Relaxed structures: P6/mmm YB2(10-10) on Pnma Cd2GeAs4(100)

8 cells of YB2(10-10) on 1 of Cd2GeAs4(100), with [2-42-3] along [010]; the film is strained by −2.7% and −4.7% in the plane and +1.4% along its normal. The learned potential PET-MAD placed the film on the substrate, for up to three pairs of terminations. DFT then relaxed up to 6 Å on each side of the interface, with the rest of the substrate held and the rest of the film rigid, and the same atoms of each slab alone.

The interface (56 As, 80 B, 28 Cd, 14 Ge and 40 Y atoms), relaxed in r2SCAN+rVV10:
218
Lattice="7.4164 0 0 0 12.7301 0 0 0 51.84" pbc="T T F"
As 1.854 12.379 6.658
Ge 5.564 5.443 6.831
As 1.857 5.374 6.944
As 3.788 8.623 7.267
As 7.34 8.62 7.264
Cd 0.331 1.641 7.559
Cd 3.379 1.635 7.564
As 3.714 4.215 8.024
As 7.415 4.215 8.023
Ge 1.857 7.505 8.231
Cd 0.101 11.1 8.299
Cd 3.604 11.102 8.301
As 5.566 0.368 8.437
As 5.563 7.472 8.452
As 1.854 0.993 10.517
Cd 0.178 4.727 10.605
Cd 3.529 4.726 10.606
As 1.855 6.883 10.619
Ge 5.564 1.029 10.74
As 3.794 10.509 10.97
As 7.333 10.507 10.971
As 0.098 2.228 11.632
As 3.61 2.228 11.632
Ge 1.854 11.678 11.883
As 5.562 5.852 11.982
Cd 3.898 8.021 11.973
Cd 7.226 8.021 11.973
As 5.562 11.749 12.135
As 1.854 5.384 14.094
As 1.854 12.217 14.247
Cd 0.19 1.656 14.256
Cd 3.518 1.656 14.256
Ge 5.562 5.313 14.346
As 3.806 8.593 14.597
As 7.318 8.593 14.597
As 0.098 4.137 15.247
As 3.61 4.137 15.247
Ge 1.854 7.417 15.498
As 5.562 0.513 15.597
Cd 3.898 11.075 15.588
Cd 7.226 11.075 15.588
As 5.562 7.346 15.75
As 1.854 0.981 17.709
Cd 0.19 4.71 17.871
Cd 3.518 4.71 17.871
As 1.854 6.878 17.862
Ge 5.562 1.052 17.961
As 3.806 10.502 18.212
As 7.318 10.502 18.212
As 0.098 2.228 18.862
As 3.61 2.228 18.862
Ge 1.854 11.678 19.113
As 5.562 5.852 19.212
Cd 3.898 8.021 19.203
Cd 7.226 8.021 19.203
As 5.562 11.749 19.366
As 1.854 5.384 21.324
Cd 0.19 1.656 21.486
Cd 3.518 1.656 21.486
As 1.854 12.217 21.477
Ge 5.562 5.313 21.576
As 3.806 8.593 21.827
As 7.318 8.593 21.827
As 0.098 4.137 22.477
As 3.61 4.137 22.477
Ge 1.854 7.417 22.728
As 5.562 0.513 22.827
Cd 3.898 11.075 22.819
Cd 7.226 11.075 22.819
As 5.562 7.346 22.981
As 1.854 0.981 24.939
Cd 0.19 4.71 25.101
Cd 3.518 4.71 25.101
As 1.854 6.878 25.092
Ge 5.562 1.052 25.192
As 3.806 10.502 25.442
As 7.318 10.502 25.442
As 3.605 2.233 26.049
As 0.108 2.242 26.105
Cd 7.161 7.988 26.288
Ge 1.852 11.686 26.334
As 5.56 5.824 26.502
Cd 3.815 8.014 26.536
As 5.556 11.744 26.599
Cd 3.514 1.468 28.567
As 1.744 12.227 28.69
Cd 0.272 1.769 28.758
Ge 5.961 5.258 28.846
As 0.255 8.552 28.859
As 3.862 8.897 29.066
As 2.729 5.487 29.639
As 4.305 3.656 29.795
As 0.595 4.242 29.841
Cd 4.119 11.522 29.793
As 5.74 7.548 29.872
Cd 0.023 10.824 30.288
As 5.764 1.019 30.396
Ge 2.054 8.067 30.549
B 4.889 2.779 31.581
B 2.764 6.236 31.593
B 0.146 4.495 31.792
B 6.612 12.451 31.758
B 5.722 7.676 31.85
B 1.082 9.291 31.889
B 1.982 1.297 31.956
B 3.863 10.854 32.001
B 3.345 2.065 32.441
B 0.626 0.537 32.541
B 6.204 3.685 32.522
B 4.32 6.926 32.505
B 1.451 5.336 32.572
B 7.085 8.486 32.632
B 2.47 10.106 32.578
B 5.227 11.605 32.642
Y 3.832 4.504 33.185
Y 5.68 1.317 33.387
Y 0.13 10.89 33.446
Y 1.06 2.946 33.509
Y 6.606 6.071 33.509
Y 2.002 7.653 33.463
Y 4.774 9.242 33.554
Y 2.923 12.451 33.553
B 0.601 0.539 34.514
B 3.374 2.132 34.497
B 6.129 3.692 34.468
B 1.527 5.311 34.491
B 4.279 6.858 34.494
B 7.095 8.479 34.525
B 2.445 10.08 34.567
B 5.24 11.654 34.559
B 1.985 1.332 35.423
B 4.76 2.916 35.351
B 0.124 4.504 35.418
B 2.909 6.083 35.397
B 5.693 7.672 35.44
B 1.056 9.276 35.442
B 6.621 12.461 35.429
B 3.845 10.867 35.472
Y 4.307 0.533 36.402
Y 7.074 2.122 36.393
Y 2.453 3.712 36.388
Y 5.22 5.284 36.384
Y 0.596 6.883 36.404
Y 3.374 8.465 36.411
Y 6.162 10.065 36.408
Y 1.515 11.671 36.41
B 1.984 1.319 37.386
B 4.765 2.91 37.386
B 0.129 4.502 37.386
B 2.911 6.093 37.386
B 5.692 7.684 37.386
B 1.056 9.275 37.386
B 3.838 10.867 37.386
B 6.619 12.458 37.386
B 0.593 0.524 38.315
B 3.374 2.115 38.315
B 6.156 3.706 38.315
B 1.52 5.297 38.315
B 4.301 6.889 38.315
B 7.083 8.48 38.315
B 2.447 10.071 38.315
B 5.228 11.662 38.315
Y 5.692 1.319 39.298
Y 1.057 2.91 39.298
Y 3.838 4.502 39.298
Y 6.619 6.093 39.298
Y 1.984 7.684 39.298
Y 4.765 9.275 39.298
Y 0.13 10.867 39.298
Y 2.911 12.458 39.298
B 0.592 0.522 40.276
B 3.373 2.113 40.276
B 6.154 3.705 40.276
B 1.519 5.296 40.276
B 4.3 6.887 40.276
B 7.082 8.479 40.276
B 2.446 10.07 40.276
B 5.227 11.661 40.276
B 1.984 1.318 41.175
B 4.765 2.909 41.175
B 0.129 4.5 41.175
B 2.911 6.092 41.175
B 5.692 7.683 41.175
B 1.056 9.274 41.175
B 3.838 10.866 41.175
B 6.619 12.457 41.175
Y 4.303 0.522 42.217
Y 7.084 2.113 42.217
Y 2.449 3.704 42.217
Y 5.23 5.296 42.217
Y 0.595 6.887 42.217
Y 3.376 8.478 42.217
Y 6.157 10.07 42.217
Y 1.522 11.661 42.217
B 1.984 1.319 43.206
B 4.765 2.91 43.206
B 0.13 4.501 43.206
B 2.911 6.093 43.206
B 5.692 7.684 43.206
B 1.056 9.275 43.206
B 3.838 10.866 43.206
B 6.619 12.458 43.206
B 0.594 0.52 44.042
B 3.375 2.112 44.042
B 6.156 3.703 44.042
B 1.521 5.294 44.042
B 4.302 6.886 44.042
B 7.083 8.477 44.042
B 2.448 10.068 44.042
B 5.229 11.659 44.042
Y 5.691 1.319 45.214
Y 1.055 2.911 45.214
Y 3.836 4.502 45.214
Y 6.618 6.093 45.214
Y 1.982 7.685 45.214
Y 4.763 9.276 45.214
Y 0.128 10.867 45.214
Y 2.909 12.458 45.214

The strained slab of P6/mmm YB2(10-10) alone (80 B and 40 Y atoms), relaxed in r2SCAN+rVV10:
120
Lattice="7.4164 0 0 0 12.7301 0 0 0 28" pbc="T T F"
B 5.65 7.729 6.943
B 1.103 9.252 6.943
B 2.795 6.201 7.078
B 7.085 8.49 7.076
B 3.958 10.78 7.08
B 4.217 6.985 7.154
B 2.536 9.997 7.155
B 0.003 4.603 7.445
B 1.396 5.422 7.437
B 5.357 11.56 7.439
B 6.749 12.38 7.446
B 2.028 1.279 7.739
B 4.724 2.974 7.738
B 0.655 0.46 8.167
B 3.376 2.127 8.209
B 6.098 3.792 8.166
Y 1.964 7.795 9.05
Y 4.789 9.186 9.05
Y 5.715 1.182 9.103
Y 1.038 3.072 9.103
Y 3.718 4.811 9.066
Y 6.549 6.348 9.053
Y 0.205 10.634 9.053
Y 3.034 12.172 9.066
B 0.633 0.5 10.143
B 3.376 2.126 10.145
B 6.119 3.753 10.143
B 1.52 5.329 10.436
B 5.233 11.655 10.435
B 4.31 6.923 10.455
B 7.085 8.492 10.454
B 2.443 10.06 10.455
B 1.992 1.318 11.011
B 4.761 2.935 11.011
B 0.125 4.551 11.113
B 6.628 12.432 11.113
B 2.902 6.142 11.21
B 3.851 10.841 11.209
B 5.687 7.71 11.251
B 1.066 9.273 11.251
Y 4.293 0.563 12.088
Y 7.085 2.127 12.055
Y 2.46 3.69 12.088
Y 5.229 5.281 12.104
Y 0.582 6.897 12.144
Y 6.171 10.086 12.144
Y 1.524 11.702 12.104
Y 3.377 8.492 12.159
B 1.986 1.331 13.113
B 4.767 2.922 13.113
B 0.132 4.513 13.113
B 2.913 6.105 13.113
B 5.694 7.696 13.113
B 1.059 9.287 13.113
B 3.84 10.878 13.113
B 6.621 12.47 13.113
B 0.596 0.535 14.043
B 3.377 2.127 14.043
B 6.158 3.718 14.043
B 1.523 5.309 14.043
B 4.304 6.9 14.043
B 7.085 8.492 14.043
B 2.45 10.083 14.043
B 5.231 11.674 14.043
Y 5.694 1.331 15.025
Y 1.059 2.922 15.025
Y 3.84 4.513 15.025
Y 6.621 6.105 15.025
Y 1.986 7.696 15.025
Y 4.767 9.287 15.025
Y 0.132 10.879 15.025
Y 2.913 12.47 15.025
B 0.595 0.534 16.004
B 3.376 2.125 16.004
B 6.157 3.716 16.004
B 1.522 5.308 16.004
B 4.303 6.899 16.004
B 7.084 8.49 16.004
B 2.449 10.082 16.004
B 5.23 11.673 16.004
B 1.986 1.33 16.902
B 4.767 2.921 16.902
B 0.132 4.512 16.902
B 2.913 6.104 16.902
B 5.694 7.695 16.902
B 1.059 9.286 16.902
B 3.84 10.877 16.902
B 6.621 12.469 16.902
Y 4.306 0.534 17.944
Y 7.087 2.125 17.944
Y 2.452 3.716 17.944
Y 5.233 5.308 17.944
Y 0.597 6.899 17.944
Y 3.379 8.49 17.944
Y 6.16 10.081 17.944
Y 1.524 11.673 17.944
B 1.986 1.331 18.933
B 4.767 2.922 18.933
B 0.132 4.513 18.933
B 2.913 6.104 18.933
B 5.694 7.696 18.933
B 1.059 9.287 18.933
B 3.84 10.878 18.933
B 6.621 12.469 18.933
B 0.596 0.532 19.77
B 3.377 2.123 19.77
B 6.158 3.715 19.77
B 1.523 5.306 19.77
B 4.304 6.897 19.77
B 7.086 8.489 19.77
B 2.45 10.08 19.77
B 5.231 11.671 19.77
Y 5.693 1.331 20.942
Y 1.058 2.923 20.942
Y 3.839 4.514 20.942
Y 6.62 6.105 20.942
Y 1.985 7.696 20.942
Y 4.766 9.288 20.942
Y 0.131 10.879 20.942
Y 2.912 12.47 20.942

The interface (56 As, 80 B, 28 Cd, 14 Ge and 40 Y atoms), relaxed in r2SCAN+rVV10:
218
Lattice="7.4164 0 0 0 12.7301 0 0 0 53.76" pbc="T T F"
As 1.854 12.379 7.292
Ge 5.564 5.443 7.464
As 1.857 5.374 7.578
As 3.788 8.623 7.901
As 7.34 8.62 7.898
Cd 0.331 1.641 8.193
Cd 3.379 1.635 8.198
As 3.714 4.215 8.658
As 7.415 4.215 8.657
Ge 1.857 7.505 8.865
Cd 0.101 11.1 8.933
Cd 3.604 11.102 8.935
As 5.566 0.368 9.071
As 5.563 7.472 9.086
As 1.854 0.993 11.151
Cd 0.178 4.727 11.239
Cd 3.529 4.726 11.24
As 1.855 6.883 11.253
Ge 5.564 1.029 11.374
As 3.794 10.509 11.604
As 7.333 10.507 11.605
As 0.098 2.228 12.266
As 3.61 2.228 12.266
Ge 1.854 11.678 12.517
As 5.562 5.852 12.616
Cd 3.898 8.021 12.607
Cd 7.226 8.021 12.607
As 5.562 11.749 12.769
As 1.854 5.384 14.728
Cd 0.19 1.656 14.89
Cd 3.518 1.656 14.89
As 1.854 12.217 14.881
Ge 5.562 5.313 14.98
As 3.806 8.593 15.231
As 7.318 8.593 15.231
As 0.098 4.137 15.881
As 3.61 4.137 15.881
Ge 1.854 7.417 16.132
As 5.562 0.513 16.231
Cd 3.898 11.075 16.222
Cd 7.226 11.075 16.222
As 5.562 7.346 16.384
As 1.854 0.981 18.343
Cd 0.19 4.71 18.505
Cd 3.518 4.71 18.505
As 1.854 6.878 18.496
Ge 5.562 1.052 18.595
As 3.806 10.502 18.846
As 7.318 10.502 18.846
As 0.098 2.228 19.496
As 3.61 2.228 19.496
Ge 1.854 11.678 19.747
As 5.562 5.852 19.846
Cd 3.898 8.021 19.837
Cd 7.226 8.021 19.837
As 5.562 11.749 19.999
As 1.854 5.384 21.958
Cd 0.19 1.656 22.12
Cd 3.518 1.656 22.12
As 1.854 12.217 22.111
Ge 5.562 5.313 22.21
As 3.806 8.593 22.461
As 7.318 8.593 22.461
As 0.098 4.137 23.111
As 3.61 4.137 23.111
Ge 1.854 7.417 23.362
As 5.562 0.513 23.461
Cd 3.898 11.075 23.452
Cd 7.226 11.075 23.452
As 5.562 7.346 23.614
As 1.854 0.981 25.573
Cd 0.19 4.71 25.735
Cd 3.518 4.71 25.735
As 1.854 6.878 25.726
Ge 5.562 1.052 25.825
As 3.806 10.502 26.076
As 7.318 10.502 26.076
As 0.1 2.203 26.747
As 3.623 2.221 26.728
Cd 7.132 7.998 26.846
As 5.523 5.846 27.012
Ge 1.864 11.701 27.035
Cd 3.82 8.06 27.159
As 5.559 11.738 27.176
As 2.071 5.084 28.807
Cd 0.274 1.489 29.342
Cd 3.919 1.621 29.34
Ge 5.721 5.152 29.315
As 0.3 8.443 29.457
As 2.15 12.225 29.526
As 3.746 8.608 29.813
Cd 4.851 11.297 29.86
As 0.336 4.044 30.174
As 3.709 4.134 30.415
Ge 2.004 6.937 30.445
As 5.776 7.349 30.408
Cd 0.13 10.782 30.674
As 5.924 1.2 31.506
Y 2.816 9.876 32.733
Y 0.943 0.321 32.785
Y 3.611 2.092 32.792
Y 6.467 3.68 32.843
Y 1.842 5.14 32.807
Y 7.401 8.238 32.798
Y 4.545 6.738 32.891
Y 5.505 11.477 32.889
B 5.996 1.187 34.024
B 1.339 2.774 34.002
B 5.064 9.108 34.023
B 0.439 10.712 34.029
B 3.211 12.313 33.996
B 4.151 4.353 34.077
B 6.914 5.977 34.053
B 2.279 7.555 34.055
B 4.586 0.39 34.813
B 7.384 1.978 34.804
B 6.461 9.907 34.85
B 1.829 11.509 34.829
B 2.747 3.563 34.893
B 5.525 5.16 34.913
B 0.891 6.749 34.884
B 3.673 8.335 34.882
Y 2.274 1.171 35.81
Y 5.064 2.766 35.827
Y 0.429 4.356 35.833
Y 3.203 5.95 35.84
Y 5.99 7.543 35.846
Y 1.363 9.133 35.818
Y 4.142 10.723 35.82
Y 6.92 12.311 35.797
B 4.606 0.383 36.839
B 7.381 1.963 36.847
B 2.746 3.551 36.844
B 5.53 5.151 36.85
B 3.672 8.341 36.848
B 6.46 9.932 36.84
B 1.818 11.517 36.839
B 0.892 6.748 36.855
B 5.992 1.173 37.749
B 0.431 10.723 37.747
B 3.212 12.314 37.741
B 1.354 2.764 37.754
B 4.136 4.356 37.761
B 6.92 5.949 37.769
B 2.283 7.541 37.763
B 5.064 9.133 37.76
Y 0.893 0.379 38.735
Y 3.674 1.97 38.735
Y 6.455 3.561 38.735
Y 1.82 5.152 38.735
Y 4.601 6.744 38.735
Y 7.382 8.335 38.735
Y 2.747 9.926 38.735
Y 5.528 11.518 38.735
B 5.992 1.174 39.716
B 1.356 2.765 39.716
B 4.138 4.357 39.716
B 6.919 5.948 39.716
B 2.283 7.539 39.716
B 5.065 9.131 39.716
B 0.429 10.722 39.716
B 3.21 12.313 39.716
B 4.601 0.379 40.646
B 7.382 1.97 40.646
B 2.747 3.561 40.646
B 5.528 5.153 40.646
B 0.893 6.744 40.646
B 3.674 8.335 40.646
B 6.455 9.926 40.646
B 1.82 11.518 40.646
Y 2.284 1.174 41.657
Y 5.066 2.765 41.657
Y 0.43 4.356 41.657
Y 3.211 5.948 41.657
Y 5.993 7.539 41.657
Y 1.357 9.13 41.657
Y 4.138 10.722 41.657
Y 6.92 12.313 41.657
B 4.6 0.378 42.679
B 7.381 1.969 42.679
B 2.746 3.561 42.679
B 5.527 5.152 42.679
B 0.892 6.743 42.679
B 3.673 8.334 42.679
B 6.454 9.926 42.679
B 1.819 11.517 42.679
B 5.992 1.172 43.412
B 1.357 2.763 43.412
B 4.138 4.354 43.412
B 6.919 5.946 43.412
B 2.284 7.537 43.412
B 5.065 9.128 43.412
B 0.429 10.72 43.412
B 3.211 12.311 43.412
Y 0.895 0.375 44.759
Y 3.676 1.966 44.759
Y 6.457 3.557 44.759
Y 1.822 5.149 44.759
Y 4.603 6.74 44.759
Y 7.384 8.331 44.759
Y 2.749 9.922 44.759
Y 5.53 11.514 44.759
B 5.992 1.172 46.224
B 1.356 2.763 46.224
B 4.138 4.354 46.224
B 6.919 5.946 46.224
B 2.283 7.537 46.224
B 5.065 9.128 46.224
B 0.429 10.72 46.224
B 3.21 12.311 46.224
B 4.6 0.378 46.513
B 7.381 1.969 46.513
B 2.746 3.561 46.513
B 5.527 5.152 46.513
B 0.892 6.743 46.513
B 3.673 8.334 46.513
B 6.454 9.926 46.513
B 1.819 11.517 46.513

The strained slab of P6/mmm YB2(10-10) alone (80 B and 40 Y atoms), relaxed in r2SCAN+rVV10:
120
Lattice="7.4164 0 0 0 12.7301 0 0 0 26.88" pbc="T T F"
Y 0.901 0.364 6.667
Y 3.682 1.955 6.667
Y 6.463 3.546 6.667
Y 1.828 5.138 6.667
Y 4.609 6.729 6.667
Y 7.39 8.32 6.667
Y 2.755 9.911 6.667
Y 5.536 11.502 6.667
B 6 1.159 7.778
B 1.365 2.75 7.778
B 4.146 4.342 7.778
B 6.927 5.933 7.778
B 2.292 7.524 7.778
B 5.073 9.115 7.778
B 0.438 10.707 7.778
B 3.219 12.298 7.778
B 4.609 0.364 8.632
B 7.39 1.955 8.632
B 2.755 3.546 8.632
B 5.536 5.137 8.632
B 0.901 6.729 8.632
B 3.682 8.32 8.632
B 6.463 9.911 8.632
B 1.828 11.502 8.632
Y 2.292 1.159 9.589
Y 5.073 2.75 9.589
Y 0.438 4.342 9.589
Y 3.219 5.933 9.589
Y 6 7.524 9.589
Y 1.365 9.115 9.589
Y 4.146 10.707 9.589
Y 6.927 12.298 9.589
B 4.609 0.363 10.61
B 7.39 1.955 10.61
B 2.755 3.546 10.61
B 5.536 5.137 10.61
B 0.901 6.729 10.61
B 3.682 8.32 10.61
B 6.463 9.911 10.61
B 1.828 11.502 10.61
B 6 1.159 11.519
B 1.365 2.75 11.519
B 4.146 4.342 11.519
B 6.927 5.933 11.519
B 2.292 7.524 11.519
B 5.073 9.115 11.519
B 0.437 10.707 11.519
B 3.219 12.298 11.519
Y 0.901 0.363 12.509
Y 3.682 1.955 12.509
Y 6.463 3.546 12.509
Y 1.828 5.137 12.509
Y 4.609 6.729 12.509
Y 7.39 8.32 12.509
Y 2.755 9.911 12.509
Y 5.536 11.502 12.509
B 6 1.159 13.49
B 1.364 2.75 13.49
B 4.146 4.342 13.49
B 6.927 5.933 13.49
B 2.291 7.524 13.49
B 5.073 9.115 13.49
B 0.437 10.707 13.49
B 3.219 12.298 13.49
B 4.609 0.364 14.419
B 7.39 1.955 14.419
B 2.755 3.546 14.419
B 5.536 5.137 14.419
B 0.901 6.729 14.419
B 3.682 8.32 14.419
B 6.463 9.911 14.419
B 1.828 11.502 14.419
Y 2.292 1.159 15.43
Y 5.074 2.75 15.43
Y 0.438 4.341 15.43
Y 3.22 5.933 15.43
Y 6.001 7.524 15.43
Y 1.365 9.115 15.43
Y 4.147 10.706 15.43
Y 6.928 12.298 15.43
B 4.608 0.363 16.452
B 7.389 1.954 16.452
B 2.754 3.545 16.452
B 5.535 5.137 16.452
B 0.9 6.728 16.452
B 3.681 8.319 16.452
B 6.462 9.91 16.452
B 1.827 11.502 16.452
B 6 1.157 17.185
B 1.365 2.748 17.185
B 4.146 4.339 17.185
B 6.927 5.931 17.185
B 2.292 7.522 17.185
B 5.073 9.113 17.185
B 0.438 10.704 17.185
B 3.219 12.296 17.185
Y 0.903 0.36 18.533
Y 3.684 1.951 18.533
Y 6.465 3.542 18.533
Y 1.83 5.133 18.533
Y 4.611 6.725 18.533
Y 7.392 8.316 18.533
Y 2.757 9.907 18.533
Y 5.538 11.498 18.533
B 6 1.157 19.997
B 1.364 2.748 19.997
B 4.146 4.339 19.997
B 6.927 5.931 19.997
B 2.292 7.522 19.997
B 5.073 9.113 19.997
B 0.437 10.704 19.997
B 3.219 12.296 19.997
B 4.608 0.363 20.287
B 7.39 1.954 20.287
B 2.754 3.545 20.287
B 5.535 5.137 20.287
B 0.9 6.728 20.287
B 3.681 8.319 20.287
B 6.462 9.911 20.287
B 1.827 11.502 20.287

The interface (56 As, 80 B, 28 Cd, 14 Ge and 40 Y atoms), relaxed in r2SCAN+rVV10:
218
Lattice="7.4164 0 0 0 12.7301 0 0 0 51.2" pbc="T T F"
As 1.854 12.379 6.549
Ge 5.564 5.443 6.721
As 1.857 5.374 6.835
As 3.788 8.623 7.158
As 7.34 8.62 7.155
Cd 0.331 1.641 7.449
Cd 3.379 1.635 7.455
As 3.714 4.215 7.915
As 7.415 4.215 7.914
Ge 1.857 7.505 8.122
Cd 0.101 11.1 8.19
Cd 3.604 11.102 8.192
As 5.566 0.368 8.328
As 5.563 7.472 8.343
As 1.854 0.993 10.408
Cd 0.178 4.727 10.496
Cd 3.529 4.726 10.497
As 1.855 6.883 10.51
Ge 5.564 1.029 10.631
As 3.794 10.509 10.861
As 7.333 10.507 10.862
As 0.098 2.228 11.523
As 3.61 2.228 11.523
Ge 1.854 11.678 11.774
As 5.562 5.852 11.873
Cd 3.898 8.021 11.864
Cd 7.226 8.021 11.864
As 5.562 11.749 12.026
As 1.854 5.384 13.985
Cd 0.19 1.656 14.147
Cd 3.518 1.656 14.147
As 1.854 12.217 14.138
Ge 5.562 5.313 14.237
As 3.806 8.593 14.488
As 7.318 8.593 14.488
As 0.098 4.137 15.138
As 3.61 4.137 15.138
Ge 1.854 7.417 15.389
As 5.562 0.513 15.488
Cd 3.898 11.075 15.479
Cd 7.226 11.075 15.479
As 5.562 7.346 15.641
As 1.854 0.981 17.6
Cd 0.19 4.71 17.762
Cd 3.518 4.71 17.762
As 1.854 6.878 17.753
Ge 5.562 1.052 17.852
As 3.806 10.502 18.103
As 7.318 10.502 18.103
As 0.098 2.228 18.753
As 3.61 2.228 18.753
Ge 1.854 11.678 19.004
As 5.562 5.852 19.103
Cd 3.898 8.021 19.094
Cd 7.226 8.021 19.094
As 5.562 11.749 19.256
As 1.854 5.384 21.215
Cd 0.19 1.656 21.377
Cd 3.518 1.656 21.377
As 1.854 12.217 21.368
Ge 5.562 5.313 21.467
As 3.806 8.593 21.718
As 7.318 8.593 21.718
As 0.098 4.137 22.368
As 3.61 4.137 22.368
Ge 1.854 7.417 22.619
As 5.562 0.513 22.718
Cd 3.898 11.075 22.709
Cd 7.226 11.075 22.709
As 5.562 7.346 22.872
As 1.854 0.981 24.83
Cd 0.19 4.71 24.992
Cd 3.518 4.71 24.992
As 1.854 6.878 24.983
Ge 5.562 1.052 25.082
As 3.806 10.502 25.333
As 7.318 10.502 25.333
As 3.615 2.206 25.998
As 0.111 2.208 26.1
Cd 7.13 7.963 26.15
Cd 3.95 7.995 26.215
Ge 1.845 11.679 26.158
As 5.501 5.76 26.419
As 5.558 11.752 26.478
Cd 3.913 1.213 28.448
As 1.742 12.303 28.461
As 1.896 4.764 28.803
Ge 5.235 5.383 28.842
As 0.088 8.081 28.832
As 3.445 8.617 28.771
Cd 0.776 1.727 29.674
Cd 0.313 10.473 29.778
Cd 3.585 11.032 29.842
As 3.841 3.499 29.963
As 7.182 4.344 29.985
Ge 2.051 6.962 29.969
As 5.906 0.071 30.09
As 5.365 7.739 30.056
B 6.999 5.157 31.81
B 1.472 1.926 31.893
B 4.285 3.573 31.858
B 2.345 6.714 31.893
B 5.21 8.365 31.884
B 6.037 0.4 31.989
B 0.633 10.01 31.975
B 3.158 11.41 32.006
Y 3.739 1.132 32.142
Y 1.927 4.343 32.247
Y 0.08 7.552 32.345
Y 6.559 2.752 32.377
Y 4.696 5.955 32.393
Y 2.873 9.067 32.411
Y 5.621 10.715 32.365
Y 0.955 12.331 32.351
B 1.457 1.974 33.542
B 4.214 3.541 33.525
B 7.029 5.133 33.505
B 6.074 0.358 33.597
B 2.368 6.714 33.556
B 5.18 8.3 33.553
B 0.543 9.909 33.609
B 3.302 11.493 33.618
B 2.849 2.751 34.424
B 5.62 4.334 34.426
B 0.988 5.921 34.434
B 0.056 1.175 34.479
B 3.782 7.501 34.463
B 6.571 9.105 34.472
B 1.919 10.696 34.527
B 4.705 12.268 34.484
Y 2.38 0.368 35.411
Y 5.153 1.958 35.41
Y 0.533 3.544 35.41
Y 3.304 5.127 35.417
Y 6.102 6.708 35.409
Y 1.462 8.312 35.435
Y 4.243 9.899 35.421
Y 7.017 11.504 35.426
B 0.067 1.159 36.431
B 2.849 2.747 36.426
B 5.628 4.331 36.423
B 0.987 5.923 36.426
B 3.78 7.507 36.425
B 6.556 9.103 36.429
B 1.922 10.706 36.444
B 4.698 12.294 36.432
B 6.091 0.357 37.348
B 1.456 1.949 37.348
B 4.237 3.54 37.348
B 7.018 5.131 37.348
B 2.383 6.722 37.348
B 5.164 8.314 37.348
B 0.529 9.905 37.348
B 3.31 11.496 37.348
Y 3.773 1.153 38.331
Y 6.555 2.744 38.331
Y 1.919 4.335 38.331
Y 4.7 5.927 38.331
Y 0.065 7.518 38.331
Y 2.846 9.109 38.331
Y 5.628 10.7 38.331
Y 0.992 12.292 38.331
B 6.091 0.357 39.312
B 1.456 1.948 39.312
B 4.237 3.54 39.312
B 7.018 5.131 39.312
B 2.383 6.722 39.312
B 5.164 8.313 39.312
B 0.528 9.905 39.312
B 3.31 11.496 39.312
B 0.066 1.153 40.223
B 2.847 2.744 40.223
B 5.628 4.335 40.223
B 0.993 5.926 40.223
B 3.774 7.518 40.223
B 6.555 9.109 40.223
B 1.92 10.7 40.223
B 4.701 12.291 40.223
Y 2.384 0.357 41.251
Y 5.165 1.949 41.251
Y 0.53 3.54 41.251
Y 3.311 5.131 41.251
Y 6.092 6.722 41.251
Y 1.457 8.314 41.251
Y 4.238 9.905 41.251
Y 7.019 11.496 41.251
B 0.065 1.153 42.176
B 2.846 2.745 42.176
B 5.627 4.336 42.176
B 0.992 5.927 42.176
B 3.773 7.518 42.176
B 6.554 9.11 42.176
B 1.919 10.701 42.176
B 4.7 12.292 42.176
B 6.09 0.357 43.045
B 1.455 1.948 43.045
B 4.236 3.54 43.045
B 7.017 5.131 43.045
B 2.382 6.722 43.045
B 5.163 8.313 43.045
B 0.528 9.905 43.045
B 3.309 11.496 43.045
Y 3.767 1.162 44.437
Y 6.548 2.754 44.437
Y 1.912 4.345 44.437
Y 4.694 5.936 44.437
Y 0.058 7.527 44.437
Y 2.839 9.119 44.437
Y 5.621 10.71 44.437
Y 0.985 12.301 44.437
B 6.083 0.37 44.683
B 1.447 1.961 44.683
B 4.228 3.552 44.683
B 7.01 5.144 44.683
B 2.374 6.735 44.683
B 5.155 8.326 44.683
B 0.52 9.917 44.683
B 3.301 11.509 44.683
